Relaxed crystal structures

CsFe2F7 (P4/mbm), relaxed in r2SCAN+U:
{"group": "P4/mbm", "cell": {"a": 5.453, "c": 10.459}, "sites": [["Cs", "2c", 0, 0.5, 0.5], ["Fe", "4e", 0, 0, 0.1844], ["F", "2a", 0, 0, 0], ["F", "8k", 0.2098, 0.7098, 0.1855], ["F", "4e", 0, 0, 0.3645]]}

RbFe2F7 (P4/mmm), relaxed in r2SCAN+U:
{"group": "P4/mmm", "cell": {"a": 5.544, "c": 10.678}, "sites": [["Rb", "1a", 0, 0, 0], ["Rb", "1d", 0.5, 0.5, 0.5], ["Fe", "4i", 0, 0.5, 0.1928], ["F", "2f", 0, 0.5, 0], ["F", "8r", 0.2508, 0.2508, 0.1802], ["F", "4i", 0, 0.5, 0.3621]]}

RbNiFeF6 (Imma), relaxed in r2SCAN+U:
{"group": "Imma", "cell": {"a": 7.201, "b": 7.367, "c": 10.316}, "sites": [["Rb", "4e", 0, 0.25, 0.6053], ["Fe", "4a", 0, 0, 0], ["Ni", "4c", 0.25, 0.25, 0.25], ["F", "4e", 0, 0.25, 0.9327], ["F", "4e", 0, 0.25, 0.3261], ["F", "16j", 0.1926, 0.0519, 0.1226]]}

RbFePdF6 (P42/mmc), relaxed in r2SCAN+U:
{"group": "P4_2/mmc", "cell": {"a": 5.815, "c": 8.257}, "sites": [["Rb", "2c", 0, 0.5, 0], ["Fe", "2e", 0, 0, 0.25], ["Pd", "2f", 0.5, 0.5, 0.25], ["F", "2a", 0, 0, 0], ["F", "2b", 0.5, 0.5, 0], ["F", "8n", 0.2327, 0.2327, 0.25]]}

KCuFeF6 (P4/nmm), relaxed in r2SCAN+U:
{"group": "P4/nmm", "origin": 2, "cell": {"a": 5.489, "c": 8.344}, "sites": [["K", "2c", 0.25, 0.25, 0.2702], ["Fe", "2a", 0.75, 0.25, 0], ["Cu", "2b", 0.75, 0.25, 0.5], ["F", "4d", 0, 0, 0], ["F", "4e", 0, 0, 0.5], ["F", "4f", 0.75, 0.25, 0.227]]}

RbAgFeF6 (P4/nmm), relaxed in r2SCAN+U:
{"group": "P4/nmm", "origin": 2, "cell": {"a": 5.764, "c": 8.872}, "sites": [["Rb", "2c", 0.25, 0.25, 0.2554], ["Fe", "2a", 0.75, 0.25, 0], ["Ag", "2b", 0.75, 0.25, 0.5], ["F", "4d", 0, 0, 0], ["F", "4e", 0, 0, 0.5], ["F", "4f", 0.75, 0.25, 0.2102]]}

RbFePdF6 (R-3m), relaxed in r2SCAN+U:
{"group": "R-3m", "cell": {"a": 5.773, "c": 28.851}, "sites": [["Rb", "6c", 0, 0, 0.245], ["Fe", "6c", 0, 0, 0.3721], ["Pd", "6c", 0, 0, 0.1221], ["F", "9e", 0.5, 0, 0], ["F", "9d", 0.5, 0, 0.5], ["F", "18h", 0.1757, 0.3514, 0.076]]}

CsAgFeF6 (P4/nmm), relaxed in r2SCAN+U:
{"group": "P4/nmm", "origin": 2, "cell": {"a": 5.793, "c": 9.335}, "sites": [["Cs", "2c", 0.25, 0.25, 0.2527], ["Fe", "2a", 0.75, 0.25, 0], ["Ag", "2b", 0.75, 0.25, 0.5], ["F", "4d", 0, 0, 0], ["F", "4e", 0, 0, 0.5], ["F", "4f", 0.75, 0.25, 0.2001]]}

AgNiFeF6 (P42/mmc), relaxed in r2SCAN+U:
{"group": "P4_2/mmc", "cell": {"a": 5.533, "c": 7.84}, "sites": [["Ag", "2c", 0, 0.5, 0], ["Fe", "2e", 0, 0, 0.25], ["Ni", "2f", 0.5, 0.5, 0.25], ["F", "2a", 0, 0, 0], ["F", "2b", 0.5, 0.5, 0], ["F", "8n", 0.2443, 0.2443, 0.25]]}

AgNiFeF6 (P4/nmm), relaxed in r2SCAN+U:
{"group": "P4/nmm", "origin": 2, "cell": {"a": 5.554, "c": 7.84}, "sites": [["Ag", "2c", 0.25, 0.25, 0.2988], ["Fe", "2a", 0.75, 0.25, 0], ["Ni", "2b", 0.75, 0.25, 0.5], ["F", "4d", 0, 0, 0], ["F", "4e", 0, 0, 0.5], ["F", "4f", 0.75, 0.25, 0.241]]}

CsFe2F7 (Pmma), relaxed in r2SCAN+U:
{"group": "Pmma", "cell": {"a": 5.504, "b": 10.383, "c": 5.488}, "sites": [["Cs", "2f", 0.25, 0.5, 0.7623], ["Fe", "4k", 0.25, 0.1838, 0.2509], ["F", "2e", 0.25, 0, 0.1993], ["F", "4k", 0.25, 0.3641, 0.2844], ["F", "4g", 0, 0.2031, 0], ["F", "4h", 0, 0.1669, 0.5]]}

CsFe2F7 (Cmcm), relaxed in r2SCAN+U:
{"group": "Cmcm", "cell": {"a": 3.905, "b": 22.732, "c": 7.378}, "sites": [["Cs", "4c", 0, 0.321, 0.25], ["Fe", "4a", 0, 0, 0], ["Fe", "4c", 0, 0.1461, 0.25], ["F", "4c", 0, 0.9751, 0.25], ["F", "8f", 0, 0.0816, 0.0633], ["F", "8f", 0, 0.1999, 0.0603], ["F", "4b", 0, 0.5, 0], ["F", "4c", 0, 0.6395, 0.25]]}
